Crystal record: Ba2Co5Ge4 (C2/m)

The starting structure is a guess, made by putting other elements into another crystal's structure, and relaxing or resizing it with learned potentials.

Method
The geometry is from PBEsol (Quantum ESPRESSO, 40 Ry cutoff) under symmetry constraints. Single-point runs followed with GAM (VASP). Values from the machine-learned potential PET-OMat-S follow a separate relaxation.

Computing times, on virtual CPUs of a shared Intel Xeon server
Method | k-points | One run
PBEsol (Quantum ESPRESSO) | 9×9×4 | 15 min on 16 CPUs
GAM (VASP) | 9×9×4 | not given
PET-OMat-S | n/a | under 1 s on 1 CPU
PBEsol+DMFT (w2dynamics) | 10×10×10 | not given
One run is the wall time to compute the 11-atom cell from scratch, at fixed geometry with those k-points, plus any analysis of its bands, orbitals and charges, which differs between methods. DMFT's k-points and times are for primitive cells, which can have fewer atoms, and one run covers its bands and all the iterations of its loop.

GAM is a nonseparable gradient functional of the Minnesota family, made for molecules, including those with transition metals. The density of states is a broadened average over interpolated bands, and can be 20% or more from the value at the Fermi level itself. The spins were started parallel, and another order may lie lower.

Structure
The crystal is monoclinic (C2/m). Its primitive cell in fractional coordinates:
a, b, c = 6.411, 6.411, 9.352 Å; α, β, γ = 116.17°, 116.17°, 36.16°
Co 0 0 0
Co 0.1643 0.1643 0.93
Co 0.8357 0.8357 0.07
Co 0.4826 0.4826 0.8122
Co 0.5174 0.5174 0.1878
Ge 0.0279 0.0279 0.3035
Ge 0.9721 0.9721 0.6965
Ge 0.3539 0.3539 0.9343
Ge 0.6461 0.6461 0.0657
Ba 0.3202 0.3202 0.3561
Ba 0.6798 0.6798 0.6439

Stability
At 0 K, PET-OMat-S finds no imaginary vibration in a supercell of 44 atoms.

Properties
Property | PBEsol | PET-OMat-S | GAM
Formation energy (eV/atom) | −0.332 | −0.304 | n/a
Spin moment per atom (μB) | 0.13 | n/a | 0.21
Volume per atom (Å³) | 18.27 | 19.27 | n/a
Bulk modulus (GPa) | n/a | 69 | n/a
Density of states within 0.4 eV of E_F (states/eV per atom) | 0.84 | n/a | 0.88

It has no band gap in PBEsol, and the states at the Fermi level are mainly Co d. Dynamical mean-field theory (PBEsol+DMFT in w2dynamics; U = 7.3 eV and J = 0.88 eV on Co d) describes the paramagnet at 600 K. Such results depend on U and J. The paramagnet is a Fermi liquid. It has a mass enhancement of 1.6 and no large unscreened d moment.